Relaxed structures from a DFT study of these cases:
- a (001) superlattice of anatase TiO2 and GeO2; 1 and 1 cation planes in turn, stress-free
- rutile GeO2; stress-free

They can include metastable forms, forms that only their symmetry keeps from distorting, and reference structures, such as a clean host or a free molecule. Many lattices were held, and may come from another functional. Learned potentials proposed many of the starting structures, and made any amorphous part.

A crystal, started in the anatase structure (GeTiO4), relaxed in PBEsol with the lattice free:
{"group": "I-4m2", "cell": {"a": 3.7, "c": 9.674}, "sites": [["Ge", "2d", 0, 0.5, 0.75], ["O", "4e", 0, 0, 0.207], ["O", "4f", 0, 0.5, 0.5539], ["Ti", "2a", 0, 0, 0]]}

A crystal, started in the anatase structure (GeTiO4), relaxed in r2SCAN+rVV10 with the lattice free:
{"group": "I-4m2", "cell": {"a": 3.699, "c": 9.587}, "sites": [["Ge", "2b", 0, 0, 0.5], ["O", "4e", 0, 0, 0.3032], ["O", "4f", 0, 0.5, 0.0409], ["Ti", "2c", 0, 0.5, 0.25]]}

A crystal, started in the anatase structure (GeTiO4), relaxed in LDA with the lattice free:
{"group": "I-4m2", "cell": {"a": 3.667, "c": 9.61}, "sites": [["Ge", "2d", 0, 0.5, 0.75], ["O", "4e", 0, 0, 0.2074], ["O", "4f", 0, 0.5, 0.554], ["Ti", "2a", 0, 0, 0]]}

A crystal, started in the rutile structure (GeO2), relaxed in PBEsol with the lattice free:
{"group": "P4_2/mnm", "cell": {"a": 4.427, "c": 2.883}, "sites": [["Ge", "2b", 0, 0, 0.5], ["O", "4f", 0.1936, 0.1936, 0]]}

A crystal, started in the rutile structure (GeO2), relaxed in r2SCAN+rVV10 with the lattice free:
{"group": "P4_2/mnm", "cell": {"a": 4.404, "c": 2.875}, "sites": [["Ge", "2b", 0, 0, 0.5], ["O", "4f", 0.1943, 0.1943, 0]]}

A crystal, started in the rutile structure (GeO2), relaxed in LDA with the lattice free:
{"group": "P4_2/mnm", "cell": {"a": 4.382, "c": 2.867}, "sites": [["Ge", "2b", 0, 0, 0.5], ["O", "4f", 0.1942, 0.1942, 0]]}
